Relaxed structures: amorphous Fe71P16Ni13

A learned potential made each cell by melting and quenching, and DFT then relaxed it at 0 K.

A cell of the glass, with its volume free (71 Fe, 13 Ni and 16 P atoms), relaxed in r2SCAN:
100
Lattice="10.5651 0 0 0 10.5651 0 0 0 10.5651" pbc="T T T"
Fe 8.322 0.863 0.118
Fe 7.856 3.263 0.141
Fe 5.883 1.674 0.176
Fe 3.45 2.254 0.286
Fe 0.505 8.217 0.506
Ni 8.482 9.046 0.575
P 5.232 8.654 0.821
Fe 9.043 6.429 0.912
Fe 4.931 6.296 0.994
Ni 4.068 10.553 1.029
Fe 9.97 4.166 1.096
Fe 0.37 1.81 1.177
Fe 5.606 3.938 1.246
Fe 2.993 8.204 1.229
Fe 6.999 7.452 1.517
Fe 1.5 10.194 1.535
Fe 1.132 5.997 1.815
Fe 6.539 10.36 1.856
P 7.209 2.223 2.049
Fe 9.439 0.029 2.194
Fe 7.727 4.676 2.238
P 2.664 1.664 2.28
Fe 3.348 4.048 2.289
Fe 9.897 7.968 2.525
Ni 4.965 1.857 2.673
P 3.415 6.403 2.703
Ni 9.249 2.595 3.044
Fe 1.03 3.44 3.048
Fe 4.942 8.319 3.074
Fe 9.824 5.298 3.312
Fe 5.77 5.736 3.257
P 7.985 6.73 3.339
Ni 7.861 9.018 3.359
Fe 0.95 0.798 3.525
Fe 3.566 10.345 3.526
Fe 2.138 8.399 3.571
Ni 7.54 0.976 3.851
Fe 6.79 3.386 4.072
Fe 2.06 5.251 4.179
P 0.533 6.899 4.199
Fe 10.48 9.277 4.423
Fe 2.955 1.987 4.637
Fe 4.373 3.959 4.573
P 9.549 0.82 4.665
Fe 5.947 9.999 4.681
Ni 3.99 6.489 4.844
P 5.358 1.768 4.861
Fe 7.954 5.261 5.074
Fe 6.492 7.695 5.064
Fe 9.188 7.402 5.207
Ni 0.595 2.241 5.399
Fe 3.995 8.688 5.397
Fe 8.781 2.722 5.629
Fe 10.536 4.779 5.589
Fe 1.835 10.212 5.577
P 5.818 5.597 5.708
Fe 8.233 9.747 5.736
Fe 2.219 3.814 6.116
Fe 1.66 7.36 6.107
Fe 4.203 0.315 6.192
Fe 7.049 1.191 6.393
Fe 6.462 3.561 6.52
Fe 4.374 2.545 6.894
Fe 2.157 1.494 7.146
P 8.706 4.373 7.093
Fe 4.138 4.981 7.066
Fe 10.099 8.899 7.076
Fe 9.862 0.961 7.197
Fe 5.178 7.368 7.18
Fe 7.681 7.904 7.205
Fe 9.797 6.387 7.36
Fe 3.007 9.219 7.504
Ni 5.768 9.596 7.538
Fe 0.214 3.225 7.728
Ni 1.408 5.365 7.914
Ni 7.101 5.651 7.874
P 3.075 6.88 7.988
P 1.08 10.252 8.098
P 6.057 1.239 8.389
Fe 8.049 2.527 8.366
Fe 8.142 10.059 8.491
Fe 2.887 3.384 8.582
Fe 1.096 7.898 8.647
Fe 3.862 0.726 8.957
Fe 5.491 3.468 9.045
Fe 9.359 4.739 9.229
Fe 4.87 5.832 9.17
Fe 9.151 7.707 9.253
Fe 1.398 1.549 9.486
Fe 4.166 8.353 9.453
Fe 6.677 7.725 9.568
P 9.915 2.536 9.825
Ni 2.256 9.743 9.926
Fe 6.192 10.044 9.939
Ni 10.318 10.193 9.898
P 0.284 6.142 10.022
Fe 2.494 6.352 10.22
Fe 7.121 5.451 10.275
Fe 1.394 4.01 10.389
P 3.733 4.463 10.528

A cell of the glass, with its volume free (71 Fe, 13 Ni and 16 P atoms), relaxed in r2SCAN:
100
Lattice="10.5757 0 0 0 10.5757 0 0 0 10.5757" pbc="T T T"
Ni 0.506 0.973 0.049
Ni 4.598 10.121 0.04
Fe 2.17 5.604 0.144
Ni 2.548 2.893 0.312
Ni 4.555 6.576 0.298
Ni 9.845 6.842 0.495
Fe 7.136 6.321 0.6
Fe 6.819 0.006 0.75
Fe 2.861 8.189 0.707
Fe 0.404 9.144 0.706
Fe 5.35 2.345 0.793
Fe 8.281 8.608 1.143
P 0.098 4.906 1.183
Fe 4.334 4.525 1.439
Fe 2.426 0.075 1.472
Fe 7.091 4.038 1.511
Fe 9.473 0.359 1.637
Fe 9.48 3.007 1.625
Fe 5.551 8.279 1.652
Fe 0.99 1.968 2.228
Fe 7.467 1.748 2.251
Fe 2.053 4.436 2.355
Fe 8.728 5.826 2.484
Fe 4.983 0.656 2.565
Fe 3.476 2.541 2.572
Ni 5.783 5.993 2.551
Fe 0.776 6.543 2.552
P 1.602 8.633 2.644
Fe 3.316 6.693 2.661
Fe 9.876 8.392 2.945
Fe 3.775 9.103 3.028
Fe 5.716 3.198 3.306
Ni 7.56 7.674 3.436
Fe 8.186 10.194 3.435
P 8.266 3.62 3.547
Ni 10.457 4.229 3.523
P 6.04 9.495 3.589
P 2.752 0.696 3.684
Fe 0.5 10.486 3.846
Fe 9.589 1.76 3.986
Fe 4.019 4.731 4.041
Ni 6.507 1.2 4.432
Fe 1.751 2.957 4.403
Fe 6.987 5.214 4.438
Fe 5.343 7.48 4.476
Fe 1.714 5.555 4.611
Ni 9.875 6.39 4.737
Fe 1.278 7.955 4.835
Fe 3.995 2.171 5.039
Fe 4.42 10.294 5.054
Fe 9.244 8.919 5.258
P 8.312 0.608 5.621
Fe 8.116 2.937 5.795
Fe 5.712 3.522 5.846
Fe 6.812 9.408 5.752
Fe 3.426 7.101 5.872
Fe 7.793 7.053 5.92
Fe 2.317 0.577 5.994
P 5.254 5.725 5.956
P 0.606 9.731 6.149
Fe 0.301 4.093 6.182
Fe 3.255 4.506 6.303
Fe 10.428 1.563 6.397
Fe 5.829 1.009 6.665
P 1.98 2.664 6.68
P 4.581 8.943 6.735
P 9.31 5.58 6.777
Ni 1.439 6.211 6.957
Fe 7.039 5.034 7.249
Fe 10.261 7.723 7.161
Fe 2.261 8.742 7.334
Fe 5.973 7.414 7.391
Fe 4.088 2.484 7.604
Fe 8.21 8.887 7.703
Ni 8.188 1.077 7.774
P 6.77 2.839 7.774
Fe 3.861 0.119 7.983
Fe 9.042 3.652 8.117
Fe 6.189 9.897 8.319
Fe 0.102 9.97 8.374
Fe 2.002 4.165 8.475
Fe 3.292 6.199 8.507
Ni 1.765 1.645 8.616
P 10.052 1.632 8.789
Fe 8.205 6.5 8.779
Fe 0.008 5.56 8.851
Fe 4.158 8.335 8.992
P 5.763 6.082 9.149
Fe 5.931 1.452 9.281
Fe 1.384 7.582 9.35
P 9.645 8.224 9.441
Fe 4.247 4.065 9.529
Fe 2.212 9.967 9.647
Fe 6.673 4.107 9.685
P 3.693 1.412 9.877
Fe 6.589 8.301 9.927
Fe 8.677 10.297 9.852
Fe 0.33 3.354 10.144
Fe 8.118 2.13 10.365
Fe 8.822 4.688 10.448

A cell of the glass, with its volume free (71 Fe, 13 Ni and 16 P atoms), relaxed in r2SCAN:
100
Lattice="10.58 0 0 0 10.58 0 0 0 10.58" pbc="T T T"
Fe 1.272 5.867 0.026
P 1.108 9.694 0.07
Fe 5.96 0.287 0.232
P 3.802 1.31 0.165
Fe 0.089 1.448 0.165
P 0.064 3.726 0.19
Ni 9.395 5.515 0.334
Fe 5.268 3.007 0.562
Fe 2.171 2.858 0.767
Fe 7.863 7.375 0.765
Ni 5.432 8.305 0.834
Fe 8.404 3.219 0.898
Fe 9.756 9.679 1.236
Fe 5.337 5.732 1.336
Fe 1.928 8.012 1.325
Fe 2.186 0.308 1.662
Fe 7.388 9.729 1.714
P 8.925 1.165 1.909
Fe 2.35 5.529 2.105
Fe 10.506 6.848 2.102
P 6.582 3.826 2.248
Ni 0.133 4.327 2.251
Fe 6.672 1.32 2.547
Fe 4.225 1.553 2.485
Fe 8.209 5.529 2.498
Fe 4.726 9.75 2.61
Fe 4.161 4.085 2.774
Fe 6.448 7.607 2.828
Fe 4.047 7.035 2.964
Fe 0.254 1.335 3.073
Ni 2.074 2.76 3.065
Fe 8.788 8.11 3.083
Ni 0.555 9.318 3.174
P 2.701 8.923 3.253
Fe 8.566 2.932 3.428
Fe 5.989 5.476 3.828
Ni 1.623 7.104 3.942
P 6.688 9.784 3.887
Fe 8.898 10.507 3.874
Fe 2.491 0.376 4.216
Ni 5.984 2.925 4.227
P 0.137 3.503 4.259
Fe 9.995 5.664 4.383
Fe 2.139 4.698 4.547
Fe 5.002 0.545 4.704
Fe 3.636 2.484 4.842
Ni 7.796 6.662 4.756
Fe 5.603 7.902 5.026
P 0.343 10.512 5.007
Fe 10.104 8.094 5.103
P 4.562 4.419 5.186
Fe 7.274 1.133 5.343
Fe 9.568 1.895 5.365
Fe 7.913 4.112 5.423
Fe 1.365 2.08 5.531
Fe 3.55 9.06 5.481
Fe 3.543 6.417 5.581
Fe 7.909 9.01 5.638
Ni 0.987 6.183 6.193
Fe 6.036 5.586 6.392
Fe 3.563 0.956 6.723
Fe 9.008 6.147 6.679
Fe 5.69 9.895 6.721
Fe 9.393 10.489 6.692
Fe 5.591 2.475 6.784
Fe 0.195 3.949 6.822
Fe 3.077 4.031 6.873
P 2.218 7.853 6.899
P 6.804 7.585 7.013
Fe 1.427 10.133 7.013
Ni 8.24 2.441 7.212
Fe 10.527 8.1 7.488
Fe 4.575 7.262 7.638
P 1.928 2.188 7.655
P 7.259 4.317 7.832
Fe 10.332 1.72 8.129
Ni 8.302 8.65 8.084
Fe 3.566 9.434 8.102
Fe 7.441 0.407 8.153
Fe 2.515 5.872 8.27
Fe 10.523 5.935 8.584
Fe 4.965 0.705 8.715
Fe 4.966 4.779 8.678
Ni 3.719 2.727 8.986
Fe 1.432 3.831 9.041
Fe 9.193 3.79 9.033
Fe 8.119 6.4 8.974
Fe 10.167 10.084 9.035
Fe 5.863 8.929 9.101
Fe 6.609 2.533 9.194
Fe 1.792 8.106 9.189
Fe 2.07 0.626 9.279
P 5.879 6.707 9.885
P 8.1 9.394 10.095
Fe 10.091 7.821 10.201
Fe 8.28 1.075 10.344
Fe 6.996 4.753 10.362
Fe 3.622 7.01 10.42
Ni 3.47 4.642 10.565
Fe 3.637 9.604 10.563

A cell of the glass, with its volume free (71 Fe, 13 Ni and 16 P atoms), relaxed in r2SCAN:
100
Lattice="10.5602 0 0 0 10.5602 0 0 0 10.5602" pbc="T T T"
Ni 3.55 3.559 0.158
Fe 5.87 3.073 0.259
Fe 8.315 5.389 0.308
Fe 1.688 2.057 0.493
Fe 4.046 0.784 0.612
Fe 7.968 1.228 0.631
Fe 6.392 9.595 0.798
P 6.187 5.275 0.874
P 9.91 2.307 0.977
Ni 10.328 0.212 1.073
P 10.321 8.514 1.175
Fe 2.105 9.787 1.319
Fe 8.159 7.721 1.419
Fe 10.112 6.076 1.635
Fe 1.994 5.214 1.788
Fe 5.663 7.395 1.794
Fe 3.317 7.532 1.776
Fe 8.038 3.455 1.902
Fe 5.963 1.243 2.086
Fe 4.337 5.223 2.184
Fe 3.656 2.802 2.388
Fe 8.255 9.885 2.428
Ni 10.497 3.708 2.497
Fe 4.747 9.537 2.455
Ni 1.153 7.535 2.652
Fe 1.23 1.328 2.822
Fe 7.39 5.819 2.753
P 3.495 0.687 3.02
Fe 5.899 3.751 3.058
Ni 0.138 9.633 3.15
Fe 9.334 1.301 3.452
P 1.737 3.466 3.609
P 9.376 5.244 3.683
Fe 9.367 7.576 3.688
Ni 6.912 8.225 3.684
Fe 2.593 9.206 3.748
P 7.213 2.081 3.829
Fe 0.959 5.525 4.105
Fe 3.019 6.704 4.132
P 4.729 8.204 4.291
Fe 3.704 4.243 4.396
Fe 5.541 6.056 4.396
Ni 6.771 0.015 4.484
Fe 5.008 1.886 4.519
Ni 8.033 3.944 4.565
Fe 2.612 1.838 4.88
Fe 0.841 0.276 5.009
Fe 9.147 9.668 4.993
Fe 10.359 2.864 5.12
Ni 0.823 8.097 5.116
Fe 7.755 6.444 5.234
Fe 4.18 10.233 5.287
Fe 5.86 3.851 5.734
Fe 7.672 2.053 6.085
Fe 9.923 5.443 6.089
Fe 1.679 4.084 6.228
P 1.781 6.377 6.196
P 9.377 7.768 6.213
Fe 5.954 8.447 6.231
Fe 4.002 5.736 6.32
Ni 3.129 8.211 6.475
P 7.552 10.307 6.548
Fe 9.687 0.914 6.608
Fe 3.848 3.032 6.697
P 6.189 5.861 6.874
P 3.249 0.8 6.979
Fe 5.656 0.926 6.973
Fe 1.316 1.821 7.059
Fe 7.891 4.333 7.071
Fe 1.043 9.949 7.245
Fe 9.95 3.194 7.678
Fe 0.541 7.626 7.679
Ni 7.877 6.999 7.785
Fe 9.199 9.363 7.889
Fe 4.367 9.762 8.114
Fe 6.184 2.941 8.179
Fe 0.701 5.308 8.211
Fe 5.051 7.322 8.25
Fe 8.033 1.123 8.423
Fe 2.779 6.481 8.377
Fe 4.234 4.527 8.491
Fe 6.713 9.319 8.503
P 9.064 5.238 8.723
P 2.434 8.637 8.747
Fe 4.035 1.948 8.934
Ni 1.82 3.136 8.869
Ni 6.501 5.191 9.14
Fe 10.376 1.199 9.243
Fe 2.285 0.378 9.355
Fe 6.069 0.843 9.749
Fe 8.265 3.182 9.709
Fe 0.456 9.346 9.668
Fe 9.544 7.275 9.814
P 2.148 5.017 10.009
Fe 6.664 7.461 10.095
Fe 8.56 9.632 10.251
Fe 10.531 4.201 10.381
Fe 4.24 6.167 10.404
Fe 4.252 8.797 10.363
Fe 1.486 7.207 10.551
